Relaxed point defects in Bi2Ge2S5 (P-3m1)

Each is one defect in a periodic cell, named by the atoms that it adds and removes. Nearby atoms may have rearranged, and its site needn't be the most stable one. Unless it was free, the lattice is the bulk crystal's, which may come from another functional.

F in place of one S atom (Bi14FGe14S34, charge +1), loosely relaxed in r2SCAN+rVV10:
63
Lattice="7.85 6.7983 0 -1.9625 10.1974 0 0 0 15.657" pbc="T T T"
S 0.079 0.18 0.058
S 1.804 3.39 0.078
S 5.941 10.161 0.096
Ge 5.892 12.366 1.416
Ge 0.002 2.271 1.475
Ge 1.997 12.367 1.516
Ge 5.776 5.706 1.57
Ge 1.908 5.556 1.663
Ge 3.988 8.979 1.686
Ge -0.088 9.108 1.742
S 0.155 4.642 3.038
S 3.914 4.664 3.022
S 5.746 7.909 3.041
S 0.048 11.185 3.04
S 3.854 11.221 3.031
S 1.965 7.941 3.119
S 6 14.806 3.082
Bi 1.976 3.404 5.033
Bi 0.008 6.819 4.972
Bi 3.912 6.775 5.002
Bi -1.941 10.158 5.011
Bi 1.995 10.179 4.966
Bi 5.899 10.203 5.004
Bi 3.923 13.577 4.95
S 5.912 5.607 6.44
S 5.858 12.472 6.443
S 0.029 2.295 6.452
S 1.953 5.625 6.483
S 0.004 9.086 6.475
S 4.029 9.095 6.461
S 2.037 12.494 6.452
S -0.073 4.514 9.23
S 3.788 4.514 9.212
S 5.924 7.946 9.237
S 1.956 7.986 9.209
S 3.977 11.272 9.238
S -0.036 11.37 9.222
S 5.917 14.856 9.221
Bi 0.031 0.053 10.715
Bi 1.897 3.411 10.696
Bi -0.023 6.838 10.693
Bi 3.895 6.792 10.69
Bi 1.98 10.194 10.694
Bi 5.91 10.154 10.728
Bi 3.917 13.622 10.658
F -0.011 2.267 11.805
S 5.836 5.62 12.616
S 2.012 5.768 12.626
S 0.068 8.962 12.647
S 3.781 8.988 12.613
S 2.079 12.607 12.592
S 5.839 12.605 12.561
Ge 1.97 7.898 13.908
Ge 4.073 4.585 13.996
Ge 3.701 11.464 14.096
Ge 5.942 14.498 14.075
Ge 5.958 7.877 14.219
Ge -0.07 4.393 14.259
Ge -0.114 11.404 14.298
S -0.171 6.418 15.523
S 1.781 10.54 15.527
S 4.293 6.882 15.577
S 3.928 13.508 15.644

F in place of one S atom (Bi14FGe14S34, charge -1), relaxed in r2SCAN+rVV10:
63
Lattice="7.85 6.7983 0 -1.9625 10.1974 0 0 0 15.657" pbc="T T T"
S 1.759 3.386 0.034
S 7.745 6.979 0.034
S 3.94 13.405 0.021
S 2.28 10.242 0.076
S 5.906 10.237 0.089
Ge 0.007 2.24 1.434
Ge 3.988 9.126 1.443
Ge 5.913 12.396 1.403
Ge 2.232 12.346 1.503
Ge 1.901 5.49 1.635
Ge 5.889 5.878 1.571
Ge -0.028 9.069 1.823
S 0.126 4.639 3.044
S 3.887 4.587 3.07
S 5.908 7.784 3.129
S 1.88 7.949 3.11
S -0.01 11.167 3.081
S 3.897 11.365 3.1
S 5.98 14.821 3.086
Bi 1.972 3.415 4.977
Bi 0.014 6.807 4.984
Bi 3.953 6.775 4.951
Bi -1.958 10.181 5.022
Bi 1.976 10.186 4.965
Bi 5.908 10.207 4.993
Bi 3.903 13.598 4.975
S 4.009 9.097 6.428
S 0.012 2.313 6.467
S 1.972 5.627 6.455
S 5.858 5.638 6.488
S 0.057 9.058 6.495
S 5.84 12.428 6.453
S 1.987 12.504 6.452
S 5.793 7.983 9.139
S 3.765 4.512 9.245
S -0.091 4.559 9.168
S 1.934 8.023 9.174
S -0.137 11.401 9.204
S 3.761 11.377 9.19
S 5.778 14.78 9.214
Bi -0.136 6.903 10.627
Bi 1.969 10.244 10.64
Bi 3.849 13.582 10.605
Bi 1.714 3.38 10.711
Bi 3.837 6.797 10.673
Bi 7.73 7.12 10.733
Bi 6.137 10.026 10.776
S 5.893 12.634 12.538
S 1.988 5.721 12.649
S 3.738 9.007 12.558
S 5.752 5.669 12.682
S -0.035 9.005 12.671
S 1.919 12.571 12.721
F 0.738 1.822 12.994
Ge 2.033 7.955 13.926
Ge 3.95 4.536 13.966
Ge 6.042 14.57 13.991
Ge 0.012 4.507 14.202
Ge 5.887 7.804 14.15
Ge -0.001 11.318 14.227
Ge 3.853 11.41 14.165
S -0.112 6.489 15.53
S 4.158 7.028 15.616

F in place of one S atom (Bi14FGe14S34, atomic moments summing to 0.6 μB), loosely relaxed in r2SCAN+rVV10:
63
Lattice="7.85 6.7983 0 -1.9625 10.1974 0 0 0 15.657" pbc="T T T"
S 1.75 3.38 0.006
S 3.94 13.411 0.009
S 5.881 10.229 0.075
S 2.231 10.278 0.061
Ge 0.018 2.22 1.443
Ge 5.907 12.396 1.405
Ge 3.949 9.127 1.461
Ge 2.198 12.347 1.503
Ge 1.909 5.498 1.647
Ge 5.87 5.86 1.582
Ge -0.028 9.07 1.799
S 0.14 4.628 3.041
S 3.901 4.615 3.047
S -0.01 11.171 3.049
S 5.903 7.806 3.107
S 1.889 7.953 3.086
S 3.891 11.351 3.081
S 5.969 14.818 3.068
Bi 1.986 3.408 4.993
Bi 0.013 6.82 4.974
Bi 3.943 6.776 4.951
Bi -1.947 10.173 5.009
Bi 1.975 10.179 4.972
Bi 5.905 10.205 5.002
Bi 3.904 13.6 4.971
S 1.962 5.627 6.445
S 4.007 9.095 6.431
S 5.846 12.446 6.443
S 0.021 2.312 6.464
S 5.861 5.647 6.476
S 0.046 9.058 6.486
S 2.004 12.486 6.46
S -0.112 4.566 9.201
S 1.933 8.027 9.19
S 5.84 7.982 9.194
S -0.123 11.381 9.234
S 3.711 4.476 9.264
S 3.907 11.331 9.282
S 5.801 14.896 9.274
Bi 1.783 3.407 10.731
Bi 3.851 6.826 10.682
Bi -0.076 6.88 10.664
Bi 7.774 6.942 10.732
Bi 1.957 10.229 10.651
Bi 3.845 13.595 10.707
Bi 6.04 10.102 10.781
S 3.712 8.992 12.545
S 5.857 12.662 12.51
S 1.985 5.75 12.634
S -0.022 8.993 12.643
S 5.751 5.65 12.657
S 1.946 12.606 12.668
F 0.715 1.819 12.86
Ge 3.96 4.535 13.987
Ge 2.038 7.942 13.955
Ge 6.018 14.562 14.021
Ge -0.002 4.474 14.209
Ge 5.896 7.848 14.168
Ge -0.063 11.326 14.168
Ge 3.866 11.39 14.202
S -0.138 6.469 15.516
S 4.17 7.03 15.599
S 7.767 6.996 15.655

F in place of one S atom (Bi14FGe14S34, charge +1), relaxed in HSE06:
63
Lattice="7.85 6.7983 0 -1.9625 10.1974 0 0 0 15.657" pbc="T T T"
S 0.081 0.201 0.064
S 1.776 3.397 0.079
S 5.947 10.157 0.115
Ge 5.896 12.362 1.378
Ge -0.004 2.284 1.471
Ge 2.02 12.348 1.511
Ge 5.751 5.74 1.567
Ge 1.917 5.561 1.68
Ge 3.97 8.994 1.696
Ge -0.079 9.109 1.756
S 0.167 4.658 3.036
S 3.902 4.688 2.995
S 5.725 7.909 3.025
S 0.064 11.172 3.041
S 3.827 11.192 2.993
S 1.963 7.939 3.113
S 6.025 14.815 3.08
Bi 0.006 6.815 4.945
Bi 1.989 10.182 4.948
Bi 3.927 13.577 4.928
Bi 1.973 3.415 4.989
Bi 3.917 6.776 4.978
Bi -1.926 10.151 4.963
Bi 5.903 10.199 4.977
S 0.034 2.313 6.393
S 1.965 5.61 6.427
S 5.922 5.592 6.376
S -0.009 9.085 6.425
S 4.043 9.103 6.411
S 2.041 12.505 6.394
S 5.847 12.465 6.385
S -0.079 4.502 9.277
S 3.777 4.501 9.26
S 1.952 7.993 9.259
S 5.93 7.958 9.285
S 3.981 11.263 9.307
S -0.038 11.365 9.262
S 5.92 14.861 9.272
Bi 0.034 0.059 10.724
Bi 1.894 3.409 10.699
Bi 3.887 6.792 10.72
Bi -0.033 6.852 10.725
Bi 1.992 10.183 10.731
Bi 3.915 13.618 10.704
Bi 5.916 10.15 10.755
F -0.012 2.266 11.844
S 5.827 5.619 12.628
S 2.025 5.763 12.638
S 3.768 8.969 12.611
S 2.08 12.615 12.605
S 5.835 12.617 12.562
S 0.074 8.939 12.657
Ge 1.973 7.898 13.885
Ge 4.067 4.597 13.982
Ge 3.688 11.493 14.11
Ge 5.956 14.487 14.075
Ge 5.97 7.848 14.24
Ge -0.07 4.381 14.292
Ge -0.115 11.428 14.332
S -0.19 6.411 15.519
S 1.778 10.555 15.528
S 4.31 6.863 15.574
S 3.937 13.48 15.645

F in place of one S atom (Bi14FGe14S34, atomic moments summing to 0.6 μB), relaxed in HSE06:
63
Lattice="7.85 6.7983 0 -1.9625 10.1974 0 0 0 15.657" pbc="T T T"
S 1.706 3.395 0
S 3.963 13.375 0.008
S 5.885 10.233 0.087
S 2.263 10.272 0.064
Ge 0.018 2.236 1.444
Ge 3.979 9.124 1.433
Ge 5.904 12.397 1.39
Ge 2.233 12.311 1.495
Ge 5.825 5.878 1.585
Ge 1.936 5.512 1.679
Ge -0.014 9.059 1.825
S 0.17 4.634 3.03
S 3.902 4.659 3.013
S 0.005 11.161 3.045
S 5.898 7.79 3.09
S 1.875 7.941 3.078
S 3.882 11.367 3.065
S 5.995 14.826 3.079
Bi 0.026 6.819 4.943
Bi 3.968 6.777 4.944
Bi 1.984 10.188 4.94
Bi 3.911 13.591 4.95
Bi 1.987 3.418 4.96
Bi -1.934 10.168 4.951
Bi 5.915 10.212 4.97
S 0.019 2.333 6.4
S 1.981 5.616 6.396
S 5.872 5.638 6.423
S 0.056 9.064 6.424
S 4.028 9.113 6.387
S 5.832 12.433 6.4
S 2.005 12.493 6.406
S -0.129 4.545 9.243
S 5.832 7.997 9.241
S 1.926 8.051 9.237
S 3.692 4.465 9.301
S 3.891 11.333 9.349
S -0.135 11.387 9.267
S 5.813 14.893 9.304
Bi 1.78 3.402 10.726
Bi 3.821 6.82 10.708
Bi -0.105 6.891 10.694
Bi 7.764 6.944 10.721
Bi 1.971 10.222 10.704
Bi 3.83 13.594 10.746
Bi 6.045 10.088 10.819
S 3.702 8.968 12.545
S 5.851 12.661 12.511
S 1.98 5.736 12.645
S 5.721 5.676 12.667
S -0.017 8.963 12.679
S 1.963 12.635 12.684
F 0.695 1.817 12.915
Ge 2.004 7.919 13.919
Ge 3.966 4.549 13.953
Ge 6.04 14.522 14.042
Ge -0.005 4.462 14.238
Ge 5.894 7.84 14.181
Ge -0.095 11.325 14.234
Ge 3.854 11.4 14.205
S -0.157 6.469 15.495
S 4.192 7.047 15.618
S 7.764 7.019 15.636

F in place of one S atom (Bi14FGe14S34, charge -1), relaxed in HSE06:
63
Lattice="7.85 6.7983 0 -1.9625 10.1974 0 0 0 15.657" pbc="T T T"
S 1.717 3.401 0.035
S 7.729 7.009 0.031
S 3.969 13.36 0.029
S 5.911 10.226 0.116
S 2.31 10.255 0.079
Ge -0.021 2.26 1.43
Ge 4.023 9.127 1.416
Ge 5.904 12.391 1.382
Ge 5.89 5.907 1.533
Ge 2.253 12.312 1.5
Ge 1.95 5.493 1.696
Ge 0.004 9.054 1.849
S 0.166 4.649 3.05
S 3.876 4.622 3.053
S 5.917 7.766 3.11
S 1.87 7.936 3.118
S 0.014 11.146 3.08
S 3.877 11.378 3.089
S 6.013 14.822 3.096
Bi 1.99 3.419 4.947
Bi 3.974 6.762 4.938
Bi 1.981 10.183 4.942
Bi 3.911 13.589 4.946
Bi 0.03 6.817 4.956
Bi -1.93 10.166 4.965
Bi 5.918 10.202 4.959
S 0.01 2.328 6.402
S 1.985 5.612 6.405
S 5.872 5.639 6.432
S 0.063 9.065 6.445
S 4.036 9.1 6.38
S 5.822 12.405 6.395
S 2.002 12.498 6.397
S -0.094 4.512 9.245
S 5.754 7.982 9.153
S 1.91 8.052 9.229
S -0.171 11.421 9.247
S 5.773 14.693 9.213
S 3.733 4.518 9.281
S 3.733 11.387 9.253
Bi -0.186 6.894 10.645
Bi 3.866 13.588 10.639
Bi 1.798 3.411 10.693
Bi 3.795 6.826 10.705
Bi 7.681 7.21 10.748
Bi 1.946 10.245 10.677
Bi 6.114 9.974 10.8
S 3.686 8.993 12.54
S 5.863 12.649 12.515
S 2.002 5.718 12.675
S 5.705 5.697 12.691
S -0.025 8.962 12.693
S 1.939 12.586 12.776
F 0.761 1.836 13.011
Ge 1.975 7.949 13.907
Ge 3.95 4.572 13.971
Ge 6.06 14.532 14.016
Ge 0.04 4.485 14.225
Ge 5.89 7.791 14.155
Ge 3.834 11.434 14.155
Ge 0.008 11.337 14.259
S -0.146 6.47 15.508
S 4.19 7.055 15.646

Cl in place of one S atom (Bi14ClGe14S34, charge +1), loosely relaxed in r2SCAN+rVV10:
63
Lattice="7.8503 6.7986 0 -1.9626 10.1978 0 0 0 15.6569" pbc="T T T"
S 2.105 3.417 0.031
S -0.11 6.671 0.009
S 3.953 6.688 0.001
S 5.829 10.371 0.037
S 5.717 16.817 0.025
S 2.074 10.248 0.06
Ge 5.929 12.445 1.363
Ge 1.853 12.526 1.418
Ge 1.975 5.652 1.507
Ge 5.927 5.828 1.451
Ge 3.843 9.215 1.514
Ge -0.009 2.348 1.622
Ge 0.044 9.133 1.633
S 0.036 4.39 3.009
S 1.942 7.942 3.028
S 6.013 7.906 3.004
S 0.008 11.304 2.951
S 3.763 4.445 3.177
S 3.948 11.152 3.163
S 6.018 14.882 3.172
Bi 2.051 3.44 4.94
Bi 3.948 6.808 4.934
Bi -1.931 10.117 4.917
Bi 5.823 10.21 4.873
Bi 3.947 13.585 4.92
Bi 0.017 6.789 4.97
Bi 1.973 10.17 4.993
S 2.06 5.648 6.441
S 5.917 5.615 6.399
S 3.931 9.038 6.441
S 5.886 12.424 6.406
S 2.043 12.477 6.433
S 0.003 8.951 6.477
Cl -0.034 2.26 6.639
S -0.037 4.54 9.226
S 3.925 4.497 9.207
S 1.931 7.907 9.205
S 5.861 7.92 9.231
S -0.012 11.33 9.215
S 3.952 11.361 9.222
S 5.834 14.681 9.213
Bi 1.96 3.409 10.685
Bi -0.012 6.827 10.704
Bi 3.896 6.814 10.695
Bi 7.836 6.821 10.683
Bi 1.946 10.203 10.691
Bi 5.898 10.222 10.693
Bi 3.915 13.6 10.663
S 0.026 2.176 12.613
S 5.895 5.74 12.649
S 3.868 8.971 12.618
S 0.071 9.088 12.618
S 1.842 12.399 12.606
S 5.929 12.41 12.624
S 1.95 5.698 12.654
Ge 0.059 11.455 13.934
Ge 5.924 7.811 14.042
Ge 2.027 8.065 13.979
Ge -0.106 4.693 14.086
Ge 3.857 4.678 14.152
Ge 3.967 11.432 14.212
Ge 5.842 14.768 14.203
S 3.991 13.537 15.599

Cl in place of one S atom (Bi14ClGe14S34, charge -1), relaxed in r2SCAN+rVV10:
63
Lattice="7.8503 6.7986 0 -1.9626 10.1978 0 0 0 15.6569" pbc="T T T"
S -0.094 6.746 0.014
S 5.884 16.787 0.02
Ge 0.139 2.499 1.499
Ge 2.049 5.665 1.544
Ge 6.078 5.696 1.487
Ge -0.039 9.195 1.521
Ge 5.949 12.58 1.469
Ge 3.817 9.059 1.629
Ge 2.028 12.345 1.598
S 5.675 7.89 2.882
S 3.757 11.199 2.928
S 0.062 4.438 2.977
S 2.032 7.912 2.992
S -0.031 11.333 3.005
S 3.854 4.411 3.109
S 5.854 14.862 3.065
Bi 5.981 9.935 4.816
Bi 2.039 3.422 4.935
Bi 3.917 6.758 4.931
Bi 4.061 13.538 4.94
Bi -0.023 6.841 5.013
Bi 7.663 7.111 5.004
Bi 1.934 10.174 5.019
S 1.961 5.649 6.436
S 5.901 5.621 6.384
S -0.021 9.026 6.44
S 3.97 9.013 6.381
S 5.988 12.37 6.402
S 2.061 12.475 6.403
Cl 0.626 2.095 6.971
S -0.018 4.533 9.248
S 3.819 4.469 9.227
S 1.901 7.924 9.228
S 5.932 7.898 9.17
S 3.852 11.353 9.215
S 5.843 14.697 9.228
S 0.066 11.261 9.379
Bi 5.894 10.196 10.64
Bi 0.02 6.829 10.718
Bi 3.93 6.793 10.652
Bi 3.916 13.586 10.693
Bi 5.884 16.986 10.749
Bi 1.965 3.398 10.775
Bi 1.992 10.192 10.81
S -0.181 2.221 12.592
S 2.051 5.724 12.57
S 0.015 9.031 12.627
S 1.914 12.404 12.618
S 5.777 12.395 12.575
S 5.814 5.726 12.653
S 3.949 8.936 12.675
Ge 5.893 8.012 14
Ge 3.937 4.752 14.092
Ge 2.079 7.95 14.088
Ge 0.164 11.376 14.142
Ge -0.065 4.533 14.228
Ge 4.109 11.511 14.153
Ge 5.989 14.756 14.219
S 1.834 3.424 15.622
S 3.823 6.65 15.614
S 1.763 10.215 15.618
S 5.964 10.377 15.607
S 4.036 13.539 15.651

Cl in place of one S atom (Bi14ClGe14S34, charge +1), relaxed in HSE06:
63
Lattice="7.8503 6.7986 0 -1.9626 10.1978 0 0 0 15.6569" pbc="T T T"
S 3.939 6.612 0.029
S 2.154 3.489 0.056
S 2.131 10.396 0.077
S 5.778 10.387 0.065
Ge 5.88 5.812 1.439
Ge 5.967 12.439 1.367
Ge 1.879 12.484 1.425
Ge 2.072 5.533 1.461
Ge 3.896 9.312 1.484
Ge -0.048 2.288 1.698
Ge 0.086 9.139 1.755
S 0.021 11.337 2.939
S -0.01 4.34 3.036
S 6.036 7.913 2.988
S 1.91 8.063 3.101
S 3.747 4.526 3.191
S 3.937 11.148 3.172
S 6.08 14.954 3.152
Bi 0.026 6.805 4.921
Bi 3.93 6.839 4.935
Bi -1.914 10.124 4.931
Bi 5.825 10.222 4.87
Bi 3.953 13.617 4.88
Bi 2.082 3.486 4.951
Bi 1.979 10.168 5.002
S 5.923 5.642 6.334
S 5.868 12.451 6.332
S 2.066 5.698 6.412
S -0.01 8.933 6.442
S 3.903 9.061 6.431
S 2.098 12.57 6.385
Cl -0.04 2.3 6.605
S 1.934 7.887 9.231
S -0.029 11.368 9.237
S 5.804 14.643 9.235
S -0.062 4.515 9.27
S 3.91 4.464 9.259
S 5.84 7.923 9.275
S 3.981 11.345 9.273
Bi 1.969 3.365 10.686
Bi -0.043 6.789 10.674
Bi 3.89 6.817 10.717
Bi 7.819 6.804 10.669
Bi 1.959 10.173 10.693
Bi 5.892 10.206 10.744
Bi 3.912 13.573 10.688
S 0.032 2.08 12.612
S 5.928 5.741 12.62
S 3.795 8.973 12.56
S 0.087 9.101 12.592
S 1.807 12.351 12.584
S 5.962 12.434 12.592
S 1.912 5.773 12.708
Ge 2.004 7.983 13.902
Ge 0.05 11.311 13.862
Ge 6.049 7.738 14.043
Ge -0.095 4.757 14.085
Ge 3.847 4.621 14.206
Ge 5.778 14.717 14.21
Ge 3.933 11.414 14.257
S -0.134 6.637 15.631
S 7.621 6.61 15.638
S 3.994 13.563 15.575

Cl in place of one S atom (Bi14ClGe14S34, charge -1), relaxed in HSE06:
63
Lattice="7.8503 6.7986 0 -1.9626 10.1978 0 0 0 15.6569" pbc="T T T"
S 1.834 3.567 0.038
S 5.9 16.742 0.002
Ge 5.942 12.484 1.449
Ge 0.145 2.456 1.538
Ge 2.047 5.522 1.514
Ge 6.17 5.574 1.478
Ge -0.022 9.199 1.508
Ge 1.952 12.245 1.556
Ge 3.817 9.076 1.659
S 5.655 7.981 2.871
S 3.77 11.224 2.879
S -0.002 11.353 2.929
S 0.011 4.336 3.007
S 3.825 4.444 3.099
S 2.043 8.074 3.057
S 5.866 14.964 3.056
Bi 5.943 9.867 4.828
Bi 2.111 3.435 4.908
Bi 3.882 6.78 4.853
Bi 4.086 13.553 4.926
Bi -0.021 6.834 4.967
Bi 7.637 7.139 5.035
Bi 1.953 10.156 4.996
S 5.902 5.67 6.323
S 1.952 5.664 6.357
S 0.019 9.002 6.36
S 3.901 8.992 6.359
S 6.001 12.45 6.373
S 2.12 12.552 6.367
Cl 0.668 2.08 6.934
S 5.894 7.92 9.224
S 3.807 4.477 9.292
S -0.022 4.56 9.299
S 1.861 7.919 9.277
S 3.865 11.379 9.261
S 5.847 14.688 9.278
S 0.049 11.304 9.438
Bi -0.017 6.817 10.71
Bi 3.917 6.815 10.672
Bi 5.89 10.185 10.685
Bi 3.911 13.553 10.713
Bi 1.974 3.377 10.808
Bi 7.835 6.803 10.79
Bi 1.985 10.198 10.847
S -0.202 2.183 12.574
S 2.062 5.77 12.618
S 0.03 9.159 12.624
S 1.902 12.395 12.592
S 5.755 12.381 12.58
S 5.796 5.773 12.671
S 3.974 8.943 12.672
Ge 5.914 7.907 13.936
Ge 3.895 4.726 14.106
Ge 2.14 7.797 14.108
Ge 0.161 11.226 14.059
Ge 4.15 11.461 14.159
Ge -0.047 4.6 14.277
Ge 5.969 14.69 14.253
S 3.762 6.61 15.616
S -0.077 6.729 15.628
S 1.738 10.267 15.623
S 5.959 10.476 15.634
S 4.115 13.593 15.634

Cl in place of one S atom (Bi14ClGe14S34, atomic moments summing to 0.5 μB), relaxed in HSE06:
63
Lattice="7.8503 6.7986 0 -1.9626 10.1978 0 0 0 15.6569" pbc="T T T"
S 2.137 3.507 0.041
S 5.833 10.427 0.022
S 5.672 16.789 0.002
S 3.915 6.616 0.052
S 2.144 10.333 0.059
Ge 2.074 5.56 1.428
Ge 5.976 12.431 1.388
Ge 1.871 12.493 1.439
Ge 5.89 5.78 1.462
Ge 3.816 9.255 1.528
Ge -0.058 2.271 1.68
Ge 0.07 9.147 1.67
S 0.021 11.349 2.905
S -0.04 4.313 3.037
S 6.041 7.897 2.999
S 1.957 8.101 3.035
S 3.902 11.181 3.143
S 6.095 14.968 3.123
S 3.748 4.453 3.171
Bi 5.814 10.204 4.847
Bi 2.044 3.421 4.94
Bi 0.036 6.762 4.896
Bi 3.934 6.818 4.934
Bi -1.905 10.132 4.93
Bi 3.95 13.641 4.856
Bi 1.957 10.167 4.986
S 5.91 12.454 6.299
S 2.055 5.664 6.394
S 5.896 5.664 6.355
S -0.004 8.892 6.413
S 3.881 9.036 6.412
S 2.102 12.571 6.362
Cl -0.125 2.345 6.647
S 1.934 7.897 9.246
S -0.012 11.371 9.237
S 3.908 4.473 9.277
S -0.051 4.556 9.272
S 5.867 7.926 9.271
S 3.987 11.363 9.267
S 5.786 14.653 9.259
Bi 1.973 3.385 10.711
Bi -0.023 6.801 10.703
Bi 7.822 6.809 10.668
Bi 1.958 10.193 10.695
Bi 5.905 10.211 10.729
Bi 3.907 13.572 10.718
Bi 3.896 6.819 10.751
S 0.011 2.098 12.642
S 5.925 5.768 12.617
S 3.839 8.996 12.583
S 0.118 9.121 12.615
S 1.789 12.376 12.599
S 5.957 12.416 12.604
S 1.951 5.766 12.672
Ge 2.035 8.015 13.94
Ge 0.041 11.301 13.89
Ge 6.037 7.755 14.042
Ge -0.129 4.712 14.134
Ge 3.825 4.624 14.194
Ge 5.802 14.698 14.247
Ge 3.979 11.407 14.26
S -0.129 6.677 15.641
S 4.011 13.563 15.597

Zr in place of one Bi atom (Bi13Ge14S35Zr, charge +1), loosely relaxed in r2SCAN+rVV10:
63
Lattice="7.8503 6.7986 0 -1.9626 10.1978 0 0 0 15.6569" pbc="T T T"
S 1.939 3.379 0.01
S -0.01 6.82 0.019
S 3.953 6.786 0.016
S 7.822 6.802 0.003
S 2.014 10.139 0.062
S 5.901 10.278 0.053
S 3.849 13.566 0.069
Ge 0.047 2.253 1.54
Ge 1.973 5.672 1.55
Ge 5.927 5.697 1.541
Ge 0.019 9.031 1.545
Ge 3.789 9.131 1.464
Ge 5.927 12.295 1.472
Ge 2.099 12.571 1.465
S 0.014 4.519 3.019
S 3.93 4.53 3.036
S 1.956 7.918 3.012
S 3.936 11.31 3.047
S 6.081 7.816 3.168
S -0.177 11.226 3.175
S 5.904 14.929 3.179
Zr -1.956 10.201 4.773
Bi 1.979 3.374 4.94
Bi 5.908 10.168 4.943
Bi 3.946 13.602 4.941
Bi -0.012 6.801 4.96
Bi 3.956 6.795 4.964
Bi 1.95 10.201 4.954
S 0.023 2.093 6.289
S 6.04 5.731 6.295
S -0.138 9.13 6.297
S 1.983 5.67 6.416
S 3.918 9.072 6.425
S 5.899 12.431 6.424
S 1.983 12.474 6.424
S -0.033 4.517 9.221
S 3.917 4.547 9.214
S 5.868 7.946 9.218
S 1.916 7.954 9.219
S -0.027 11.332 9.219
S 3.894 11.34 9.244
S 5.852 14.728 9.218
Bi 1.954 3.409 10.686
Bi -0.017 6.802 10.686
Bi 3.907 6.817 10.689
Bi 7.835 6.807 10.677
Bi 1.946 10.208 10.706
Bi 5.878 10.203 10.711
Bi 3.906 13.612 10.705
S 1.951 5.664 12.636
S 3.889 9.076 12.644
S 0.019 2.274 12.656
S 5.849 5.702 12.66
S -0.036 9.038 12.67
S 1.937 12.469 12.656
S 5.867 12.473 12.653
Ge 0.024 4.546 14.115
Ge 3.909 4.561 14.116
Ge 5.878 7.831 14.135
Ge 1.984 7.933 14.109
Ge -0.047 11.421 14.104
Ge 3.947 11.351 14.089
Ge 6 14.764 14.117

Zr in place of one Bi atom (Bi13Ge14S35Zr, charge -1), relaxed in r2SCAN+rVV10:
63
Lattice="7.8503 6.7986 0 -1.9626 10.1978 0 0 0 15.6569" pbc="T T T"
S 0.033 6.702 0
S 3.831 13.398 0.048
S 5.987 10.282 0.104
Ge 1.895 5.904 1.507
Ge -0.142 9.315 1.455
Ge 5.885 12.301 1.507
Ge 5.907 5.844 1.609
Ge 3.688 9.191 1.586
Ge 2.166 12.66 1.619
Ge -0.175 2.455 1.679
S 5.87 15.082 2.717
S 4.31 4.531 3
S 1.972 7.906 3.019
S 3.884 11.242 3.036
S -0.178 4.433 3.138
S 6.09 7.785 3.168
S -0.146 11.074 3.214
Zr -1.907 9.928 4.728
Bi 2.047 3.348 4.99
Bi 3.844 6.733 5.017
Bi 1.941 10.205 5.008
Bi -0.359 6.856 5.139
Bi 5.915 10.098 5.102
Bi 4.303 13.681 5.085
S 0.106 1.982 6.209
S 6.039 5.742 6.336
S -0.128 9.122 6.412
S 2.089 5.493 6.493
S 3.87 8.94 6.501
S 1.896 12.371 6.47
S 5.928 12.204 6.765
S 0.028 4.439 9.22
S 3.913 4.449 9.201
S 1.974 7.941 9.216
S 5.865 7.951 9.173
S 0.084 11.284 9.2
S 3.88 11.306 9.245
S 5.887 14.67 9.173
Bi 3.921 6.793 10.633
Bi -1.952 10.168 10.617
Bi 2 3.368 10.682
Bi -0.031 6.781 10.717
Bi 1.965 10.181 10.722
Bi 5.904 10.205 10.703
Bi 3.927 13.581 10.733
S -0.129 8.986 12.533
S -0.087 2.155 12.618
S 1.984 5.606 12.585
S 5.976 5.727 12.587
S 4.008 8.906 12.597
S 2.063 12.465 12.601
S 5.936 12.496 12.563
Ge 5.894 7.914 13.892
Ge 5.968 14.904 13.986
Ge 3.687 4.539 14.174
Ge -0.029 4.655 14.202
Ge 2.048 7.912 14.17
Ge -0.101 11.499 14.19
Ge 3.804 11.454 14.196
S 1.943 3.395 15.549
S -1.763 10.28 15.547
S 3.621 6.73 15.621
S 2.098 10.165 15.607

Zr in place of one Bi atom (Bi13Ge14S35Zr, charge +1), relaxed in HSE06:
63
Lattice="7.8503 6.7986 0 -1.9626 10.1978 0 0 0 15.6569" pbc="T T T"
S -0.146 6.872 0.051
S 2.028 10.005 0.071
S 5.754 10.348 0.061
S 3.957 13.541 0.08
Ge 3.935 9.252 1.404
Ge 5.921 12.473 1.399
Ge 6.054 5.745 1.518
Ge 0.192 8.917 1.503
Ge 2.183 12.584 1.539
Ge 0.168 2.38 1.582
Ge 2.027 5.612 1.683
S 3.831 4.438 3.04
S 0.109 4.478 2.971
S 1.888 7.777 3.027
S 3.809 11.344 3.046
S 6.062 7.769 3.178
S -0.207 11.298 3.205
S 5.855 14.913 3.212
Zr 7.816 6.782 4.726
Bi 1.909 10.204 4.915
Bi 5.898 10.158 4.918
Bi 1.945 3.34 4.976
Bi 0.002 6.826 4.968
Bi 3.977 6.778 4.966
Bi 3.955 13.599 4.956
S -0.07 2.058 6.265
S 6.034 5.717 6.288
S -0.176 9.12 6.26
S 3.924 9.063 6.348
S 1.972 5.711 6.399
S 1.953 12.394 6.398
S 5.846 12.387 6.381
S 3.94 4.534 9.221
S -0.082 4.546 9.259
S 1.874 7.948 9.264
S 5.847 7.925 9.254
S -0.091 11.28 9.262
S 3.879 11.349 9.299
S 5.849 14.731 9.285
Bi 1.961 3.419 10.668
Bi -0.008 6.841 10.734
Bi 3.915 6.837 10.668
Bi 7.837 6.822 10.701
Bi 5.891 10.25 10.724
Bi 3.893 13.608 10.714
Bi 1.921 10.218 10.781
S 0.093 2.324 12.628
S 1.946 5.566 12.639
S -0.002 9.039 12.65
S 3.814 9.042 12.615
S 5.833 12.38 12.63
S 1.845 12.488 12.609
S 5.732 5.701 12.677
Ge 0.157 4.482 14.023
Ge 0.031 11.559 14.014
Ge 3.941 4.724 14.078
Ge 2.086 8.075 14.069
Ge 4.106 11.433 14.118
Ge 5.875 7.717 14.198
Ge 6.046 14.816 14.206
S 4.037 6.798 15.627
S 5.773 16.869 15.635
S 1.847 3.332 15.652
